Relaxed structures from a DFT study of these cases:
- aniline adsorbed on β-Si3N4(0001) with 6.0 Si-H and 6.0 NH per nm²
- the reaction aniline → NHPh* + H* (by N-H scission, opening one of the surface's Si-N bonds) on β-Si3N4(0001) with 6.0 Si-H and 6.0 NH per nm²
- the reaction Si-H* + aniline → Si-NHPh* + H2 on β-Si3N4(0001) with 6.0 Si-H and 6.0 NH per nm²

They can include metastable forms and reference structures, such as a clean host or a free molecule. Learned potentials proposed many of the starting structures, and made any amorphous part.

A slab (C6H43N61Si45), relaxed in r2SCAN+rVV10 with the first 60 atoms held:
155
Lattice="13.1581 0 0 -6.5791 11.3953 0 0 0 27.5" pbc="T T F"
H 10.907 0.976 6
H 6.859 1.361 6
H 1.971 1.461 6
H 4.328 4.775 6
H 0.28 5.159 6
H 8.55 5.26 6
H -2.251 8.573 6
H 6.859 8.958 6
H 1.971 9.058 6
H 4.546 1.866 6.36
H -0.657 2.727 6.36
H 9.268 3.005 6.359
H -2.033 5.664 6.36
H 5.922 6.525 6.36
H 2.69 6.803 6.359
H 4.546 9.463 6.36
H -0.657 10.323 6.36
H -3.89 10.602 6.359
N 8.772 0 7.197
Si 10.487 0.212 7.197
Si 7.731 1.378 7.197
Si 1.52 2.207 7.197
N -0.203 2.392 7.197
N 4.609 2.426 7.197
N 8.752 2.779 7.197
N 2.193 3.798 7.197
Si 3.908 4.011 7.197
Si 1.152 5.177 7.197
Si 8.099 6.006 7.197
N -1.97 6.225 7.197
N 6.376 6.19 7.197
N 2.173 6.577 7.197
N -4.386 7.597 7.197
Si -2.672 7.809 7.197
Si 7.731 8.975 7.197
Si 1.52 9.804 7.197
N -0.203 9.989 7.197
N 4.609 10.023 7.197
N -4.406 10.375 7.197
N 4.386 0 8.649
N 10.985 1.02 8.649
N 1.97 1.372 8.649
N 6.782 1.406 8.649
Si 5.059 1.591 8.649
Si -1.152 2.42 8.649
Si 9.251 3.586 8.649
N -2.193 3.798 8.649
N 4.406 4.818 8.649
N 0.203 5.205 8.649
N 8.549 5.171 8.649
Si -1.52 5.39 8.649
Si 5.427 6.218 8.649
Si 2.672 7.384 8.649
N 4.386 7.597 8.649
N -2.173 8.617 8.649
N 1.97 8.969 8.649
N 6.782 9.003 8.649
Si 5.059 9.188 8.649
Si -1.152 10.017 8.649
Si -3.908 11.183 8.649
N 8.772 0 10.114
Si 10.488 0.201 10.095
Si 7.739 1.386 10.094
Si 1.509 2.212 10.092
N -0.219 2.394 10.103
N 4.618 2.414 10.103
N 8.761 2.792 10.103
N 2.194 3.8 10.111
Si 3.911 3.999 10.096
Si 1.161 5.185 10.094
Si 8.088 6.01 10.094
N -1.964 6.211 10.104
N 6.36 6.19 10.105
N 2.183 6.59 10.104
N -4.386 7.597 10.113
Si -2.67 7.799 10.094
Si 7.739 8.983 10.095
Si 1.508 9.808 10.094
N -0.219 9.99 10.102
N 4.616 10.009 10.104
N -4.398 10.386 10.103
N 10.963 1.021 11.535
N 1.983 1.391 11.525
N 6.793 1.393 11.534
N 4.387 4.815 11.538
N 0.214 5.187 11.534
N 8.561 5.189 11.534
N -2.195 8.619 11.533
N 1.981 8.987 11.535
N 6.792 8.981 11.535
Si 5.075 1.59 11.569
Si -1.159 2.405 11.569
Si 9.245 3.603 11.566
Si -1.501 5.389 11.567
Si 5.418 6.201 11.57
Si 2.662 7.4 11.569
Si 5.077 9.186 11.569
Si -1.161 10.005 11.569
Si -3.915 11.2 11.567
N 4.386 0.002 11.673
N -2.191 3.799 11.683
N 4.386 7.596 11.686
Si 10.474 0.253 13.007
Si 7.702 1.354 13.005
Si 1.566 2.19 13.003
N -0.142 2.363 12.951
N 4.601 2.482 12.957
N 8.705 2.743 12.951
Si 3.898 4.043 13.011
Si 1.124 5.143 13.007
Si 8.141 5.997 13.006
N 6.435 6.161 12.954
N -1.977 6.29 12.951
N 2.119 6.54 12.954
Si -2.683 7.852 13.005
Si 7.705 8.953 13.009
Si 1.547 9.797 13.005
N -0.151 9.972 12.951
N 4.603 10.087 12.953
N -4.457 10.342 12.952
N 8.77 0.001 13.168
N 2.194 3.796 13.163
N -4.387 7.599 13.164
H 4.476 1.906 13.783
H -0.594 2.688 13.796
H 9.22 2.972 13.791
H -2.035 5.73 13.791
H 5.981 6.493 13.795
H 2.644 6.759 13.791
H 4.535 9.525 13.791
H -0.604 10.327 13.794
H -4.01 10.63 13.815
H 2.023 1.375 14.14
H 10.946 1.038 14.171
H 6.792 1.387 14.171
H 4.367 4.835 14.174
H 0.206 5.158 14.17
H 8.588 5.196 14.17
H -2.206 8.628 14.171
H 1.994 8.998 14.172
H 6.791 8.969 14.176
N -1.107 10.768 15.82
H -0.237 11.225 16.049
H -1.104 9.792 16.073
C 4.327 0.074 16.193
H 5.3 1.993 16.207
H -3.509 9.722 16.243
C 4.363 1.464 16.35
C -3.469 10.8 16.37
C 1.969 0.111 16.726
C 3.214 2.158 16.705
H 3.262 3.235 16.824
C 2.012 1.489 16.903
H -5.542 10.969 16.86
H 1.119 2.035 17.178

A slab (C6H43N61Si45), relaxed in r2SCAN+rVV10 with the first 60 atoms held:
155
Lattice="13.1581 0 0 -6.5791 11.3953 0 0 0 27.5" pbc="T T F"
H 10.907 0.976 6
H 6.859 1.361 6
H 1.971 1.461 6
H 4.328 4.775 6
H 0.28 5.159 6
H 8.55 5.26 6
H -2.251 8.573 6
H 6.859 8.958 6
H 1.971 9.058 6
H 4.546 1.866 6.36
H -0.657 2.727 6.36
H 9.268 3.005 6.359
H -2.033 5.664 6.36
H 5.922 6.525 6.36
H 2.69 6.803 6.359
H 4.546 9.463 6.36
H -0.657 10.323 6.36
H -3.89 10.602 6.359
N 8.772 0 7.197
Si 10.487 0.212 7.197
Si 7.731 1.378 7.197
Si 1.52 2.207 7.197
N -0.203 2.392 7.197
N 4.609 2.426 7.197
N 8.752 2.779 7.197
N 2.193 3.798 7.197
Si 3.908 4.011 7.197
Si 1.152 5.177 7.197
Si 8.099 6.006 7.197
N -1.97 6.225 7.197
N 6.376 6.19 7.197
N 2.173 6.577 7.197
N -4.386 7.597 7.197
Si -2.672 7.809 7.197
Si 7.731 8.975 7.197
Si 1.52 9.804 7.197
N -0.203 9.989 7.197
N 4.609 10.023 7.197
N -4.406 10.375 7.197
N 4.386 0 8.649
N 10.985 1.02 8.649
N 1.97 1.372 8.649
N 6.782 1.406 8.649
Si 5.059 1.591 8.649
Si -1.152 2.42 8.649
Si 9.251 3.586 8.649
N -2.193 3.798 8.649
N 4.406 4.818 8.649
N 0.203 5.205 8.649
N 8.549 5.171 8.649
Si -1.52 5.39 8.649
Si 5.427 6.218 8.649
Si 2.672 7.384 8.649
N 4.386 7.597 8.649
N -2.173 8.617 8.649
N 1.97 8.969 8.649
N 6.782 9.003 8.649
Si 5.059 9.188 8.649
Si -1.152 10.017 8.649
Si -3.908 11.183 8.649
N 8.771 0 10.111
Si 10.488 0.202 10.094
Si 7.739 1.387 10.095
Si 1.508 2.211 10.096
N -0.219 2.393 10.105
N 4.617 2.412 10.104
N 8.759 2.792 10.104
N 2.193 3.798 10.111
Si 3.909 3.998 10.094
Si 1.161 5.184 10.093
Si 8.088 6.01 10.092
N -1.964 6.211 10.105
N 6.361 6.191 10.102
N 2.182 6.589 10.102
N -4.386 7.597 10.114
Si -2.669 7.797 10.095
Si 7.74 8.984 10.094
Si 1.508 9.809 10.094
N -0.22 9.99 10.105
N 4.616 10.01 10.102
N -4.397 10.388 10.105
N 10.964 1.02 11.532
N 1.979 1.391 11.537
N 6.795 1.391 11.538
N 4.384 4.818 11.532
N 0.214 5.188 11.529
N 8.559 5.188 11.53
N -2.194 8.615 11.538
N 1.979 8.987 11.533
N 6.793 8.984 11.534
Si 5.079 1.591 11.57
Si -1.162 2.406 11.572
Si 9.244 3.601 11.57
Si -1.501 5.386 11.569
Si 5.414 6.204 11.563
Si 2.663 7.401 11.565
Si 5.076 9.186 11.565
Si -1.162 10.001 11.57
Si -3.916 11.201 11.569
N 4.387 0.001 11.685
N -2.193 3.799 11.676
N 4.385 7.597 11.675
N 6.429 6.169 12.947
N 2.126 6.54 12.947
N 4.601 10.082 12.948
Si 10.479 0.251 13.006
Si 7.708 1.356 13.011
Si 1.552 2.2 13.012
N -0.152 2.369 12.96
N 4.606 2.493 12.954
N 8.708 2.746 12.959
Si 3.894 4.052 13.006
Si 1.122 5.149 13.004
Si 8.132 5.995 12.997
N -1.978 6.28 12.959
Si -2.682 7.84 13.008
Si 7.7 8.948 13.007
Si 1.562 9.796 13.007
N -0.145 9.96 12.955
N -4.459 10.339 12.953
N 8.773 0.001 13.161
N 2.192 3.799 13.16
N 8.77 7.596 13.171
H 4.552 1.936 13.797
H -0.609 2.677 13.812
H 9.234 2.969 13.798
H -2.028 5.716 13.8
H 5.97 6.486 13.79
H 2.628 6.777 13.792
H 4.553 9.528 13.793
H -0.594 10.313 13.79
H -3.961 10.583 13.799
H 10.96 1.027 14.163
H 2 1.398 14.174
H 6.79 1.367 14.174
H 4.366 4.839 14.169
H 0.207 5.178 14.155
H 8.561 5.189 14.156
H -2.21 8.628 14.174
H 2.008 8.993 14.169
H 6.786 8.963 14.172
H 9.141 6.52 15.886
H -2.505 7.184 16.138
H 9.684 1.887 16.322
C 9.766 4.022 16.327
H 8.689 4.138 16.273
C 10.33 2.756 16.363
C -2.578 5.165 16.374
N -3.137 6.433 16.37
H 12.146 1.6 16.475
C -1.447 2.592 16.452
C -0.639 3.721 16.514
C -1.194 4.993 16.474
H -0.553 5.868 16.511
H 0.438 3.615 16.581

A slab (C6H43N61Si45), relaxed in r2SCAN+rVV10 with the first 60 atoms held:
155
Lattice="13.1581 0 0 -6.5791 11.3953 0 0 0 27.5" pbc="T T F"
H 10.907 0.976 6
H 6.859 1.361 6
H 1.971 1.461 6
H 4.328 4.775 6
H 0.28 5.159 6
H 8.55 5.26 6
H -2.251 8.573 6
H 6.859 8.958 6
H 1.971 9.058 6
H 4.546 1.866 6.36
H -0.657 2.727 6.36
H 9.268 3.005 6.359
H -2.033 5.664 6.36
H 5.922 6.525 6.36
H 2.69 6.803 6.359
H 4.546 9.463 6.36
H -0.657 10.323 6.36
H -3.89 10.602 6.359
N 8.772 0 7.197
Si 10.487 0.212 7.197
Si 7.731 1.378 7.197
Si 1.52 2.207 7.197
N -0.203 2.392 7.197
N 4.609 2.426 7.197
N 8.752 2.779 7.197
N 2.193 3.798 7.197
Si 3.908 4.011 7.197
Si 1.152 5.177 7.197
Si 8.099 6.006 7.197
N -1.97 6.225 7.197
N 6.376 6.19 7.197
N 2.173 6.577 7.197
N -4.386 7.597 7.197
Si -2.672 7.809 7.197
Si 7.731 8.975 7.197
Si 1.52 9.804 7.197
N -0.203 9.989 7.197
N 4.609 10.023 7.197
N -4.406 10.375 7.197
N 4.386 0 8.649
N 10.985 1.02 8.649
N 1.97 1.372 8.649
N 6.782 1.406 8.649
Si 5.059 1.591 8.649
Si -1.152 2.42 8.649
Si 9.251 3.586 8.649
N -2.193 3.798 8.649
N 4.406 4.818 8.649
N 0.203 5.205 8.649
N 8.549 5.171 8.649
Si -1.52 5.39 8.649
Si 5.427 6.218 8.649
Si 2.672 7.384 8.649
N 4.386 7.597 8.649
N -2.173 8.617 8.649
N 1.97 8.969 8.649
N 6.782 9.003 8.649
Si 5.059 9.188 8.649
Si -1.152 10.017 8.649
Si -3.908 11.183 8.649
N 8.773 0.001 10.112
Si 10.49 0.201 10.096
Si 7.741 1.386 10.094
Si 1.508 2.212 10.094
N -0.219 2.394 10.105
N 4.615 2.412 10.102
N 8.761 2.792 10.105
N 2.192 3.799 10.113
Si 3.909 4 10.093
Si 1.161 5.186 10.095
Si 8.087 6.01 10.095
N -1.963 6.21 10.104
N 6.36 6.191 10.104
N 2.182 6.59 10.104
N -4.386 7.597 10.112
Si -2.67 7.797 10.094
Si 7.739 8.983 10.094
Si 1.509 9.809 10.091
N -0.219 9.99 10.102
N 4.616 10.009 10.104
N -4.397 10.388 10.103
N 10.965 1.018 11.538
N 1.982 1.391 11.533
N 6.793 1.388 11.533
N 4.387 4.817 11.53
N 0.216 5.193 11.539
N 8.556 5.19 11.538
N -2.191 8.614 11.534
N 1.976 8.985 11.528
N 6.792 8.987 11.533
Si 5.078 1.587 11.563
Si -1.162 2.404 11.57
Si 9.241 3.605 11.569
Si -1.501 5.39 11.57
Si 5.417 6.204 11.571
Si 2.665 7.401 11.569
Si 5.077 9.186 11.571
Si -1.163 10.001 11.564
Si -3.915 11.199 11.565
N -2.193 3.8 11.685
N 4.386 7.597 11.677
N -2.192 11.393 11.676
N 4.601 2.481 12.947
N -0.149 9.968 12.95
N -4.452 10.339 12.949
Si 10.478 0.245 13.011
Si 7.702 1.351 13.006
Si 1.562 2.198 13.007
N -0.144 2.367 12.953
N 8.698 2.745 12.954
Si 3.904 4.046 13.003
Si 1.135 5.153 13.007
Si 8.129 5.999 13.011
N 6.426 6.171 12.96
N -1.975 6.289 12.957
N 2.133 6.544 12.96
Si -2.686 7.85 13.008
Si 7.701 8.951 13.008
Si 1.558 9.797 12.996
N 4.597 10.078 12.958
N 8.771 0.002 13.161
N 2.197 3.799 13.164
N -4.388 7.598 13.162
H 4.555 1.928 13.792
H -0.601 2.684 13.798
H 9.207 2.976 13.797
H -2.079 5.715 13.784
H 5.972 6.51 13.802
H 2.688 6.739 13.787
H 4.529 9.514 13.8
H -0.595 10.345 13.775
H -3.951 10.579 13.794
H 1.999 8.989 14.145
H 10.947 1.033 14.174
H 2.006 1.396 14.17
H 6.784 1.364 14.168
H 4.389 4.82 14.156
H 0.22 5.169 14.178
H 8.579 5.198 14.173
H -2.211 8.637 14.17
H 6.788 8.98 14.166
H 0.95 6.631 16.034
H 0.923 8.293 15.976
H 2.964 5.369 16.343
H 5.425 5.415 16.4
C 3.488 6.32 16.367
C 4.876 6.35 16.399
N 1.364 7.482 16.382
C 2.75 7.508 16.364
C 5.562 7.558 16.415
H 6.644 7.579 16.435
C 3.446 8.727 16.389
C 4.831 8.746 16.411
H 2.888 9.657 16.394
H 5.349 9.699 16.425

A slab (C6H43N61Si45), relaxed in r2SCAN+rVV10 with the first 60 atoms held:
155
Lattice="13.1581 0 0 -6.5791 11.3953 0 0 0 27.5" pbc="T T F"
H 10.907 0.976 6
H 6.859 1.361 6
H 1.971 1.461 6
H 4.328 4.775 6
H 0.28 5.159 6
H 8.55 5.26 6
H -2.251 8.573 6
H 6.859 8.958 6
H 1.971 9.058 6
H 4.546 1.866 6.36
H -0.657 2.727 6.36
H 9.268 3.005 6.359
H -2.033 5.664 6.36
H 5.922 6.525 6.36
H 2.69 6.803 6.359
H 4.546 9.463 6.36
H -0.657 10.323 6.36
H -3.89 10.602 6.359
N 8.772 0 7.197
Si 10.487 0.212 7.197
Si 7.731 1.378 7.197
Si 1.52 2.207 7.197
N -0.203 2.392 7.197
N 4.609 2.426 7.197
N 8.752 2.779 7.197
N 2.193 3.798 7.197
Si 3.908 4.011 7.197
Si 1.152 5.177 7.197
Si 8.099 6.006 7.197
N -1.97 6.225 7.197
N 6.376 6.19 7.197
N 2.173 6.577 7.197
N -4.386 7.597 7.197
Si -2.672 7.809 7.197
Si 7.731 8.975 7.197
Si 1.52 9.804 7.197
N -0.203 9.989 7.197
N 4.609 10.023 7.197
N -4.406 10.375 7.197
N 4.386 0 8.649
N 10.985 1.02 8.649
N 1.97 1.372 8.649
N 6.782 1.406 8.649
Si 5.059 1.591 8.649
Si -1.152 2.42 8.649
Si 9.251 3.586 8.649
N -2.193 3.798 8.649
N 4.406 4.818 8.649
N 0.203 5.205 8.649
N 8.549 5.171 8.649
Si -1.52 5.39 8.649
Si 5.427 6.218 8.649
Si 2.672 7.384 8.649
N 4.386 7.597 8.649
N -2.173 8.617 8.649
N 1.97 8.969 8.649
N 6.782 9.003 8.649
Si 5.059 9.188 8.649
Si -1.152 10.017 8.649
Si -3.908 11.183 8.649
N 8.772 0 10.115
Si 10.49 0.2 10.095
Si 7.74 1.386 10.094
Si 1.508 2.212 10.094
N -0.22 2.393 10.105
N 4.615 2.412 10.103
N 8.761 2.791 10.104
N 2.191 3.798 10.112
Si 3.908 3.999 10.092
Si 1.16 5.186 10.095
Si 8.088 6.01 10.095
N -1.963 6.211 10.105
N 6.362 6.192 10.103
N 2.18 6.591 10.103
N -4.386 7.597 10.113
Si -2.67 7.798 10.094
Si 7.739 8.983 10.094
Si 1.509 9.808 10.094
N -0.219 9.991 10.103
N 4.616 10.01 10.102
N -4.398 10.388 10.103
N 10.965 1.019 11.537
N 1.98 1.391 11.535
N 6.793 1.388 11.535
N 4.383 4.82 11.525
N 0.215 5.192 11.538
N 8.564 5.19 11.535
N -2.195 8.618 11.534
N 1.975 8.984 11.535
N 6.791 8.985 11.534
Si 5.076 1.593 11.569
Si -1.161 2.403 11.57
Si 9.243 3.602 11.568
Si -1.501 5.39 11.57
Si 5.416 6.204 11.567
Si 2.664 7.399 11.569
Si 5.074 9.186 11.569
Si -1.164 10.004 11.566
Si -3.917 11.199 11.567
N 4.384 0.002 11.683
N -2.192 3.798 11.686
N 4.385 7.596 11.673
Si 10.479 0.239 13.006
Si 7.703 1.348 13.007
Si 1.563 2.201 13.007
N -0.143 2.364 12.955
N 4.604 2.495 12.951
N 8.7 2.741 12.953
Si 3.9 4.06 13.003
Si 1.129 5.153 13.011
Si 8.131 5.995 13.008
N 6.43 6.162 12.951
N -1.975 6.291 12.954
N 2.13 6.542 12.958
Si -2.685 7.85 13.006
Si 7.7 8.945 13.006
Si 1.554 9.792 13.006
N -0.15 9.966 12.951
N 4.596 10.074 12.952
N -4.458 10.337 12.951
N 2.195 3.801 13.163
N 8.77 7.595 13.164
N 2.193 11.392 13.169
H 4.553 1.943 13.797
H -0.595 2.712 13.791
H 9.224 2.961 13.79
H -2.04 5.729 13.793
H 5.957 6.4 13.815
H 2.7 6.714 13.779
H 4.502 9.495 13.786
H -0.604 10.304 13.789
H -3.938 10.562 13.789
H 4.377 4.865 14.138
H 10.948 1.026 14.173
H 2.009 1.398 14.171
H 6.786 1.364 14.171
H 0.209 5.163 14.174
H 8.574 5.195 14.175
H -2.216 8.638 14.17
H 1.979 8.986 14.172
H 6.79 8.97 14.172
N 4.372 8.769 15.803
H 3.53 9.275 16.034
H 5.205 9.28 16.051
H 2.225 7.261 16.219
H 6.517 7.262 16.21
C 4.371 7.427 16.181
C 5.577 6.736 16.349
C 3.166 6.736 16.354
C 3.174 5.395 16.712
C 5.57 5.395 16.706
H 2.231 4.878 16.843
H 6.514 4.878 16.831
C 4.373 4.716 16.899
H 4.373 3.67 17.177

A slab (C6H43N61Si45), relaxed in r2SCAN+rVV10 with the first 60 atoms held:
155
Lattice="13.1581 0 0 -6.5791 11.3953 0 0 0 27.5" pbc="T T F"
H 10.907 0.976 6
H 6.859 1.361 6
H 1.971 1.461 6
H 4.328 4.775 6
H 0.28 5.159 6
H 8.55 5.26 6
H -2.251 8.573 6
H 6.859 8.958 6
H 1.971 9.058 6
H 4.546 1.866 6.36
H -0.657 2.727 6.36
H 9.268 3.005 6.359
H -2.033 5.664 6.36
H 5.922 6.525 6.36
H 2.69 6.803 6.359
H 4.546 9.463 6.36
H -0.657 10.323 6.36
H -3.89 10.602 6.359
N 8.772 0 7.197
Si 10.487 0.212 7.197
Si 7.731 1.378 7.197
Si 1.52 2.207 7.197
N -0.203 2.392 7.197
N 4.609 2.426 7.197
N 8.752 2.779 7.197
N 2.193 3.798 7.197
Si 3.908 4.011 7.197
Si 1.152 5.177 7.197
Si 8.099 6.006 7.197
N -1.97 6.225 7.197
N 6.376 6.19 7.197
N 2.173 6.577 7.197
N -4.386 7.597 7.197
Si -2.672 7.809 7.197
Si 7.731 8.975 7.197
Si 1.52 9.804 7.197
N -0.203 9.989 7.197
N 4.609 10.023 7.197
N -4.406 10.375 7.197
N 4.386 0 8.649
N 10.985 1.02 8.649
N 1.97 1.372 8.649
N 6.782 1.406 8.649
Si 5.059 1.591 8.649
Si -1.152 2.42 8.649
Si 9.251 3.586 8.649
N -2.193 3.798 8.649
N 4.406 4.818 8.649
N 0.203 5.205 8.649
N 8.549 5.171 8.649
Si -1.52 5.39 8.649
Si 5.427 6.218 8.649
Si 2.672 7.384 8.649
N 4.386 7.597 8.649
N -2.173 8.617 8.649
N 1.97 8.969 8.649
N 6.782 9.003 8.649
Si 5.059 9.188 8.649
Si -1.152 10.017 8.649
Si -3.908 11.183 8.649
N 8.771 0 10.113
Si 10.488 0.202 10.095
Si 7.739 1.385 10.095
Si 1.514 2.213 10.094
N -0.215 2.388 10.103
N 4.613 2.414 10.108
N 8.761 2.79 10.103
N 2.193 3.8 10.106
Si 3.908 4.005 10.093
Si 1.161 5.185 10.093
Si 8.089 6.01 10.093
N -1.96 6.213 10.104
N 6.361 6.191 10.103
N 2.179 6.592 10.104
N -4.383 7.596 10.109
Si -2.667 7.799 10.095
Si 7.738 8.978 10.092
Si 1.508 9.807 10.096
N -0.219 9.987 10.103
N 4.616 10.011 10.103
N -4.4 10.387 10.105
N 10.966 1.021 11.534
N 2.005 1.4 11.536
N 6.796 1.389 11.541
N 4.367 4.839 11.527
N 0.215 5.181 11.532
N 8.562 5.187 11.531
N -2.193 8.619 11.537
N 1.976 8.986 11.537
N 6.788 8.964 11.526
Si 5.079 1.588 11.569
Si -1.158 2.404 11.567
Si 9.248 3.603 11.564
Si -1.499 5.387 11.566
Si 5.415 6.21 11.565
Si 2.661 7.4 11.57
Si 5.076 9.187 11.566
Si -1.155 10.003 11.573
Si -3.913 11.197 11.566
N -2.189 3.797 11.676
N 4.382 7.601 11.683
N -2.191 11.393 11.669
N -0.139 2.364 12.948
N -4.479 10.344 12.946
Si 10.484 0.251 13.009
Si 7.723 1.347 13.005
Si 1.566 2.197 13.01
N 4.625 2.488 12.969
N 8.71 2.744 12.95
Si 3.904 4.051 13
Si 1.127 5.141 13.004
Si 8.139 5.994 13.004
N 6.432 6.157 12.95
N -1.975 6.284 12.95
N 2.117 6.539 12.954
Si -2.684 7.844 13.005
Si 7.696 8.942 13.001
Si 1.555 9.794 13.011
N -0.146 9.983 12.96
N 4.616 10.088 12.953
N 2.205 3.795 13.146
N 8.77 7.596 13.149
N 2.203 11.392 13.162
H 5.213 2.278 13.768
H -0.6 2.647 13.802
H 9.216 2.98 13.794
H -2.009 5.734 13.798
H 5.978 6.477 13.795
H 2.595 6.798 13.807
H 4.555 9.53 13.794
H -0.57 10.422 13.776
H -4.208 10.747 13.833
H 10.955 1.04 14.169
H 1.987 1.397 14.18
H 6.813 1.377 14.175
H 4.397 4.807 14.172
H 0.217 5.144 14.17
H 8.584 5.197 14.169
H -2.202 8.601 14.18
H 2.011 8.991 14.167
H 6.79 8.966 14.17
H 4.124 0.496 14.372
H -2.392 10.345 15.032
N -2.14 11.317 15.143
H 3.954 2.474 15.726
C 4.22 0.451 16.413
C 4.011 1.823 16.591
H -2.158 9.953 17.409
C -2.322 11.017 17.539
C 3.85 2.346 17.866
H 3.685 3.411 17.983
C 4.09 0.156 18.807
C 3.889 1.521 18.984
H -2.461 10.892 19.667
H 3.759 1.933 19.976

A slab (C6H43N61Si45), relaxed in r2SCAN+rVV10 with the first 60 atoms held:
155
Lattice="13.1581 0 0 -6.5791 11.3953 0 0 0 27.5" pbc="T T F"
H 10.907 0.976 6
H 6.859 1.361 6
H 1.971 1.461 6
H 4.328 4.775 6
H 0.28 5.159 6
H 8.55 5.26 6
H -2.251 8.573 6
H 6.859 8.958 6
H 1.971 9.058 6
H 4.546 1.866 6.36
H -0.657 2.727 6.36
H 9.268 3.005 6.359
H -2.033 5.664 6.36
H 5.922 6.525 6.36
H 2.69 6.803 6.359
H 4.546 9.463 6.36
H -0.657 10.323 6.36
H -3.89 10.602 6.359
N 8.772 0 7.197
Si 10.487 0.212 7.197
Si 7.731 1.378 7.197
Si 1.52 2.207 7.197
N -0.203 2.392 7.197
N 4.609 2.426 7.197
N 8.752 2.779 7.197
N 2.193 3.798 7.197
Si 3.908 4.011 7.197
Si 1.152 5.177 7.197
Si 8.099 6.006 7.197
N -1.97 6.225 7.197
N 6.376 6.19 7.197
N 2.173 6.577 7.197
N -4.386 7.597 7.197
Si -2.672 7.809 7.197
Si 7.731 8.975 7.197
Si 1.52 9.804 7.197
N -0.203 9.989 7.197
N 4.609 10.023 7.197
N -4.406 10.375 7.197
N 4.386 0 8.649
N 10.985 1.02 8.649
N 1.97 1.372 8.649
N 6.782 1.406 8.649
Si 5.059 1.591 8.649
Si -1.152 2.42 8.649
Si 9.251 3.586 8.649
N -2.193 3.798 8.649
N 4.406 4.818 8.649
N 0.203 5.205 8.649
N 8.549 5.171 8.649
Si -1.52 5.39 8.649
Si 5.427 6.218 8.649
Si 2.672 7.384 8.649
N 4.386 7.597 8.649
N -2.173 8.617 8.649
N 1.97 8.969 8.649
N 6.782 9.003 8.649
Si 5.059 9.188 8.649
Si -1.152 10.017 8.649
Si -3.908 11.183 8.649
N 8.772 0 10.113
Si 10.489 0.202 10.094
Si 7.739 1.386 10.094
Si 1.509 2.213 10.09
N -0.219 2.395 10.104
N 4.619 2.415 10.103
N 8.76 2.791 10.103
N 2.193 3.801 10.109
Si 3.909 4 10.095
Si 1.16 5.184 10.095
Si 8.088 6.009 10.094
N -1.964 6.211 10.104
N 6.36 6.19 10.104
N 2.182 6.59 10.104
N -4.386 7.596 10.112
Si -2.67 7.798 10.095
Si 7.739 8.982 10.094
Si 1.509 9.808 10.094
N -0.219 9.991 10.104
N 4.615 10.009 10.104
N -4.396 10.385 10.104
N 10.965 1.021 11.534
N 1.989 1.394 11.519
N 6.792 1.39 11.535
N 4.387 4.818 11.535
N 0.212 5.187 11.535
N 8.561 5.188 11.534
N -2.197 8.62 11.535
N 1.98 8.986 11.535
N 6.79 8.977 11.532
Si 5.076 1.593 11.569
Si -1.154 2.405 11.576
Si 9.245 3.601 11.567
Si -1.503 5.389 11.569
Si 5.418 6.202 11.569
Si 2.662 7.399 11.569
Si 5.077 9.185 11.567
Si -1.164 10.004 11.568
Si -3.916 11.202 11.567
N 4.387 0.002 11.68
N -2.192 3.798 11.684
N 4.384 7.596 11.686
N -4.466 10.345 12.95
Si 10.472 0.251 13.001
Si 7.7 1.35 13.008
Si 1.566 2.191 12.998
N -0.139 2.357 12.955
N 4.606 2.49 12.957
N 8.702 2.741 12.953
Si 3.895 4.049 13.008
Si 1.122 5.142 13.008
Si 8.14 5.997 13.006
N 6.435 6.16 12.953
N -1.978 6.292 12.952
N 2.117 6.54 12.953
Si -2.685 7.854 13.009
Si 7.701 8.951 13.006
Si 1.556 9.793 13.007
N -0.148 9.961 12.954
N 4.604 10.086 12.954
N 2.194 3.797 13.156
N -4.389 7.6 13.16
N 2.191 11.394 13.162
H 4.481 1.913 13.78
H -0.578 2.65 13.826
H 9.229 2.964 13.787
H -2.029 5.73 13.792
H 5.978 6.483 13.796
H 2.638 6.762 13.791
H 4.512 9.514 13.783
H -0.606 10.292 13.793
H -4.077 10.677 13.823
H 2.063 1.375 14.115
H 10.94 1.038 14.165
H 6.786 1.364 14.173
H 4.362 4.841 14.171
H 0.21 5.163 14.175
H 8.588 5.198 14.17
H -2.213 8.634 14.176
H 2.005 8.993 14.171
H 6.786 8.969 14.172
H 12.561 0.073 15.952
N -0.81 2.716 16.065
C 0.326 0.577 16.217
H 11.484 2.217 16.212
C 0.342 1.971 16.332
H -5.122 10.163 16.32
C -5.09 11.243 16.411
H -0.825 3.63 16.491
C 1.545 2.613 16.639
C 2.688 0.488 16.715
H 1.568 3.695 16.712
C 2.704 1.875 16.827
H -2.986 11.309 16.871
H 3.628 2.39 17.063
